Relaxed crystal structures

Ni2HfZrS6 (R-3m), relaxed in r2SCAN+rVV10:
{"group": "R-3m", "cell": {"a": 3.581, "c": 53.999}, "sites": [["Ni", "6c", 0, 0, 0.2368], ["Hf", "3a", 0, 0, 0], ["Zr", "3b", 0, 0, 0.5], ["S", "6c", 0, 0, 0.1948], ["S", "6c", 0, 0, 0.3063], ["S", "6c", 0, 0, 0.4184]]}

Ni2HfZrS6 (P312), relaxed in r2SCAN+rVV10:
{"group": "P312", "cell": {"a": 6.162, "c": 5.66}, "sites": [["Ni", "1a", 0, 0, 0], ["Ni", "1b", 0, 0, 0.5], ["Hf", "1c", "1/3", "2/3", 0], ["Zr", "1e", "2/3", "1/3", 0], ["S", "6l", 0.3219, -0.0028, 0.2556]]}

Ni2HfZrS6 (R3), relaxed in r2SCAN+rVV10:
{"group": "R3", "cell": {"a": 6.17, "c": 17.079}, "sites": [["Zr", "3a", 0, 0, 0], ["Hf", "3a", 0, 0, 0.4998], ["Ni", "3a", 0, 0, 0.318], ["Ni", "3a", 0, 0, 0.8186], ["S", "9b", 0.0039, 0.3584, 0.0745], ["S", "9b", 0.6455, -0.0028, 0.5735]]}

Ni2HfZrS6 (C2/m), relaxed in r2SCAN+rVV10:
{"group": "C2/m", "cell": {"a": 12.49, "b": 3.583, "c": 9.985, "beta": 89.29}, "sites": [["Zr", "2a", 0, 0, 0], ["Hf", "2c", 0, 0, 0.5], ["Ni", "4i", 0.4424, 0, 0.2492], ["S", "4i", 0.0582, 0, 0.251], ["S", "4i", 0.3615, 0, 0.0527], ["S", "4i", 0.364, 0, 0.4509]]}

Ni2HfZrS6 (C2/m), no spin, relaxed in r2SCAN+rVV10:
{"group": "C2/m", "cell": {"a": 11.988, "b": 3.557, "c": 9.525, "beta": 88.35}, "sites": [["Zr", "2a", 0, 0, 0], ["Hf", "2c", 0, 0, 0.5], ["Ni", "4i", 0.4819, 0, 0.2415], ["S", "4i", 0.0918, 0, 0.252], ["S", "4i", 0.3591, 0, 0.0786], ["S", "4i", 0.3644, 0, 0.4243]]}

Ni2HfZrS6 (P3m1), relaxed in r2SCAN+rVV10:
{"group": "P3m1", "cell": {"a": 3.56, "c": 33.966}, "sites": [["S", "1b", "1/3", "2/3", 0], ["Ni", "1a", 0, 0, 0.03], ["S", "1c", "2/3", "1/3", 0.0717], ["Ni", "1a", 0, 0, 0.1081], ["S", "1b", "1/3", "2/3", 0.1474], ["Ni", "1a", 0, 0, 0.1849], ["S", "1c", "2/3", "1/3", 0.2244], ["Ni", "1a", 0, 0, 0.2616], ["S", "1b", "1/3", "2/3", 0.3013], ["Zr", "1a", 0, 0, 0.3502], ["S", "1c", "2/3", "1/3", 0.3936], ["S", "1b", "1/3", "2/3", 0.4798], ["Zr", "1a", 0, 0, 0.5239], ["S", "1c", "2/3", "1/3", 0.5678], ["S", "1b", "1/3", "2/3", 0.6552], ["Hf", "1a", 0, 0, 0.6985], ["S", "1c", "2/3", "1/3", 0.7417], ["S", "1b", "1/3", "2/3", 0.8295], ["Hf", "1a", 0, 0, 0.8728], ["S", "1c", "2/3", "1/3", 0.916]]}

Ni2HfZrS6 (P3m1), relaxed in r2SCAN+rVV10:
{"group": "P3m1", "cell": {"a": 3.575, "c": 34.391}, "sites": [["S", "1b", "1/3", "2/3", 0], ["Ni", "1c", "2/3", "1/3", 0.0174], ["S", "1c", "2/3", "1/3", 0.0796], ["Ni", "1a", 0, 0, 0.1108], ["S", "1b", "1/3", "2/3", 0.1516], ["Ni", "1a", 0, 0, 0.188], ["S", "1c", "2/3", "1/3", 0.227], ["Ni", "1a", 0, 0, 0.2635], ["S", "1b", "1/3", "2/3", 0.3028], ["Zr", "1a", 0, 0, 0.3509], ["S", "1c", "2/3", "1/3", 0.3936], ["S", "1b", "1/3", "2/3", 0.4788], ["Zr", "1a", 0, 0, 0.5222], ["S", "1c", "2/3", "1/3", 0.5654], ["S", "1b", "1/3", "2/3", 0.6518], ["Hf", "1a", 0, 0, 0.6943], ["S", "1c", "2/3", "1/3", 0.7368], ["S", "1b", "1/3", "2/3", 0.8238], ["Hf", "1a", 0, 0, 0.8664], ["S", "1c", "2/3", "1/3", 0.9089]]}

Ni2HfZrS6 (P2/m), relaxed in r2SCAN+rVV10:
{"group": "P2/m", "cell": {"a": 6.17, "b": 3.56, "c": 34.001, "beta": 90.15}, "sites": [["Ni", "1a", 0, 0, 0], ["Ni", "1e", 0.5, 0.5, 0], ["S", "2m", 0.3373, 0, 0.0404], ["S", "2n", 0.8307, 0.5, 0.0359], ["Ni", "2m", -0.0055, 0, 0.0749], ["Ni", "2n", 0.5083, 0.5, 0.0806], ["S", "2m", 0.6809, 0, 0.1121], ["S", "2n", 0.1575, 0.5, 0.1135], ["Ni", "2m", -0.0021, 0, 0.1505], ["S", "2m", 0.3221, 0, 0.1929], ["S", "2n", 0.8332, 0.5, 0.1932], ["Zr", "2m", -0.002, 0, 0.2407], ["Zr", "2n", 0.493, 0.5, 0.2372], ["S", "2m", 0.6592, 0, 0.2817], ["S", "2n", 0.1669, 0.5, 0.2834], ["S", "2m", 0.3317, 0, 0.3697], ["S", "2n", 0.8313, 0.5, 0.3696], ["Hf", "2m", -0.0012, 0, 0.4128], ["Hf", "2n", 0.4988, 0.5, 0.4129], ["S", "2m", 0.6663, 0, 0.4561], ["S", "2n", 0.166, 0.5, 0.456]]}

Ni2HfZrS6 (P-3m1), relaxed in r2SCAN+rVV10:
{"group": "P-3m1", "cell": {"a": 3.607, "c": 32.964}, "sites": [["S", "2c", 0, 0, 0.0311], ["Ni", "2d", "1/3", "2/3", 0.0658], ["S", "2d", "2/3", "1/3", 0.1009], ["Ni", "2d", "2/3", "1/3", 0.167], ["S", "2d", "1/3", "2/3", 0.183], ["Zr", "2c", 0, 0, 0.2321], ["S", "2d", "2/3", "1/3", 0.2766], ["S", "2d", "1/3", "2/3", 0.3667], ["Hf", "2c", 0, 0, 0.4106], ["S", "2d", "2/3", "1/3", 0.4545]]}

Ni2HfZrS6 (P-3m1), relaxed in r2SCAN+rVV10:
{"group": "P-3m1", "cell": {"a": 3.592, "c": 135.122}, "sites": [["S", "2c", 0, 0, 0.0076], ["Ni", "2d", "1/3", "2/3", 0.0155], ["S", "2d", "2/3", "1/3", 0.0258], ["Ni", "2d", "1/3", "2/3", 0.0353], ["S", "2c", 0, 0, 0.0449], ["Ni", "2d", "1/3", "2/3", 0.0546], ["S", "2d", "2/3", "1/3", 0.0642], ["Ni", "2d", "1/3", "2/3", 0.0739], ["S", "2c", 0, 0, 0.0835], ["Ni", "2d", "1/3", "2/3", 0.0932], ["S", "2d", "2/3", "1/3", 0.1027], ["Ni", "2d", "1/3", "2/3", 0.1124], ["S", "2c", 0, 0, 0.1217], ["Ni", "2d", "1/3", "2/3", 0.132], ["S", "2d", "2/3", "1/3", 0.1399], ["Ni", "2d", "2/3", "1/3", 0.156], ["S", "2d", "1/3", "2/3", 0.1599], ["Zr", "2c", 0, 0, 0.172], ["S", "2d", "2/3", "1/3", 0.1829], ["S", "2d", "1/3", "2/3", 0.2047], ["Zr", "2c", 0, 0, 0.2157], ["S", "2d", "2/3", "1/3", 0.2266], ["S", "2d", "1/3", "2/3", 0.2485], ["Zr", "2c", 0, 0, 0.2594], ["S", "2d", "2/3", "1/3", 0.2704], ["S", "2d", "1/3", "2/3", 0.2923], ["Zr", "2c", 0, 0, 0.3032], ["S", "2d", "2/3", "1/3", 0.3142], ["S", "2d", "1/3", "2/3", 0.3362], ["Hf", "2c", 0, 0, 0.347], ["S", "2d", "2/3", "1/3", 0.3578], ["S", "2d", "1/3", "2/3", 0.3799], ["Hf", "2c", 0, 0, 0.3907], ["S", "2d", "2/3", "1/3", 0.4015], ["S", "2d", "1/3", "2/3", 0.4237], ["Hf", "2c", 0, 0, 0.4344], ["S", "2d", "2/3", "1/3", 0.4452], ["S", "2d", "1/3", "2/3", 0.4674], ["Hf", "2c", 0, 0, 0.4781], ["S", "2d", "2/3", "1/3", 0.4889]]}

Ni2HfZrS6 (Fdd2), relaxed in r2SCAN+rVV10:
{"group": "Fdd2", "cell": {"a": 7.083, "b": 10.145, "c": 21.127}, "sites": [["Zr", "8a", 0, 0, 0.084], ["Hf", "8a", 0, 0, 0.9161], ["Ni", "8a", 0, 0, 0.2485], ["Ni", "8a", 0, 0, 0.7516], ["S", "16b", 0.2526, -0.0007, -0.0007], ["S", "16b", 0.0035, 0.2514, 0.0784], ["S", "16b", -0.001, 0.2492, 0.9223]]}

Ni2HfZrS6 (I41md), relaxed in r2SCAN+rVV10:
{"group": "I4_1md", "cell": {"a": 7.285, "c": 29.59}, "sites": [["Ni", "4a", 0, 0, 0.3325], ["Ni", "4a", 0, 0, 0.6582], ["Ni", "8b", 0, 0.2499, 0.1211], ["Zr", "8b", 0, 0.264, 0.4479], ["Hf", "8b", 0, 0.2357, 0.7928], ["S", "8b", 0, 0.2581, 0.0392], ["S", "8b", 0, 0.277, 0.3642], ["S", "8b", 0, 0.2543, 0.7039], ["S", "8b", 0, 0.2438, 0.2027], ["S", "8b", 0, 0.2407, 0.5383], ["S", "8b", 0, 0.2226, 0.8763]]}

Ni2HfZrS6 (P312), relaxed in r2SCAN:
{"group": "P312", "cell": {"a": 6.189, "c": 5.702}, "sites": [["Ni", "1a", 0, 0, 0], ["Ni", "1b", 0, 0, 0.5], ["Hf", "1c", "1/3", "2/3", 0], ["Zr", "1e", "2/3", "1/3", 0], ["S", "6l", 0.3213, -0.0028, 0.253]]}

Ni2HfZrS6 (R3m), relaxed in r2SCAN+rVV10:
{"group": "R3m", "cell": {"a": 3.615, "c": 52.75}, "sites": [["Ni", "3a", 0, 0, 0], ["Ni", "3a", 0, 0, 0.3048], ["Hf", "3a", 0, 0, 0.0966], ["Zr", "3a", 0, 0, 0.2082], ["S", "3a", 0, 0, 0.3464], ["S", "3a", 0, 0, 0.4572], ["S", "3a", 0, 0, 0.5695], ["S", "3a", 0, 0, 0.7358], ["S", "3a", 0, 0, 0.847], ["S", "3a", 0, 0, 0.9584]]}
